Relaxed structures: Ba4Hf3TiO12

One point defect at a time was put into Ba4Hf3TiO12: O vacancy (site 1 of 5); Hf-on-Ba antisite (site 1 of 2). The perfect cell has 40 atoms. Its lattice was held, and the atoms relaxed.

Ba4Hf3TiO12 (Amm2), relaxed in PBEsol:
{"group": "Amm2", "cell": {"a": 16.352, "b": 5.849, "c": 5.867}, "sites": [["Ba", "4c", 0.1273, 0, 0.9998], ["Ba", "4c", 0.3811, 0, 0.9886], ["Hf", "2a", 0, 0, 0.5006], ["Hf", "4c", 0.2544, 0, 0.4989], ["O", "4c", 0.1274, 0, 0.5018], ["O", "4c", 0.3824, 0, 0.5111], ["O", "4d", 0, 0.25, 0.2509], ["O", "4e", 0.5, 0.2394, 0.2614], ["O", "8f", 0.254, 0.2498, 0.2505], ["Ti", "2b", 0.5, 0, 0.4655]]}

A neutral O vacancy (site 1 of 5) in Ba4Hf3TiO12 (Amm2), 40-atom cell, spin-polarized, relaxed in PBEsol:
39
Lattice="0 5.8495 0 0 0 -5.8673 -16.3521 0 0" pbc="T T T"
Ba -2.101 0 -5.866
Hf -16.34 2.925 -5.863
O -2.067 2.925 -5.862
O -14.275 2.925 -5.849
O -10.121 2.925 -5.82
O -6.239 2.925 -5.808
O -8.186 1.397 -4.369
O -16.331 1.454 -4.388
O -12.234 1.452 -4.392
O -4.124 1.46 -4.395
O -16.331 4.396 -4.388
O -12.234 4.398 -4.392
O -4.124 4.39 -4.395
O -8.186 4.452 -4.369
Ti -8.163 0 -3.078
Ba -10.079 2.925 -2.985
Ba -6.273 2.925 -2.984
Hf -12.135 0 -2.945
O -10.122 0 -2.851
O -6.238 0 -2.882
Hf -4.181 0 -2.937
O -2.07 0 -2.918
Hf -0.054 0 -2.931
Ba -14.263 2.925 -2.933
Ba -2.101 2.925 -2.932
O -16.322 1.455 -1.471
O -12.243 1.458 -1.474
O -4.13 1.462 -1.465
O -16.322 4.394 -1.471
O -12.243 4.391 -1.474
O -4.13 4.387 -1.465
O -8.176 1.523 -1.442
O -8.176 4.327 -1.442
Ba -10.079 0 -0.055
Ba -6.273 0 -0.051
Ti -8.18 2.925 -0.148
Ba -14.262 0 -0.005
Hf -12.202 2.925 -0.01
Hf -4.163 2.925 -0.004

A neutral Hf-on-Ba antisite (site 1 of 2) in Ba4Hf3TiO12 (Amm2), 40-atom cell, spin-polarized, relaxed in PBEsol:
40
Lattice="0 5.8495 0 0 0 -5.8673 -16.3521 0 0" pbc="T T T"
Hf -16.32 2.883 -5.822
Hf -12.247 2.882 -5.814
O -6.185 2.97 -5.796
O -14.306 3.571 -5.67
O -8.228 1.469 -4.42
O -3.997 1.468 -4.425
O -12.039 4.42 -4.39
O -8.281 4.396 -4.419
O -3.934 4.392 -4.412
O -0.25 4.422 -4.383
O -12.252 1.647 -4.166
O -0.004 1.653 -4.169
Ba -14.275 2.85 -2.974
Ba -9.995 2.943 -2.973
Ba -6.313 2.939 -2.956
Ba -2.193 2.942 -2.959
Hf -12.166 5.837 -3.02
O -6.189 5.819 -3.037
Hf -0.049 5.84 -3.022
Ti -8.179 0.021 -2.94
Hf -4.184 0.017 -2.945
O -14.3 5.653 -2.86
O -10.204 0.094 -2.774
O -2.022 0.125 -2.721
O -8.107 1.474 -1.482
O -4.208 1.488 -1.495
O -8.168 4.394 -1.476
O -4.096 4.41 -1.471
O -16.133 4.428 -1.415
O -12.474 4.416 -1.422
O -15.824 1.232 -1.156
O -12.777 1.22 -1.153
Hf -14.281 5.456 -0.785
O -10.271 2.838 -0.171
O -1.962 2.832 -0.217
Ba -6.316 0.003 -0.014
Ti -8.187 2.92 -0.034
Hf -4.179 2.927 -0.026
Ba -10.036 5.829 -0.03
Ba -2.143 5.835 -0.038
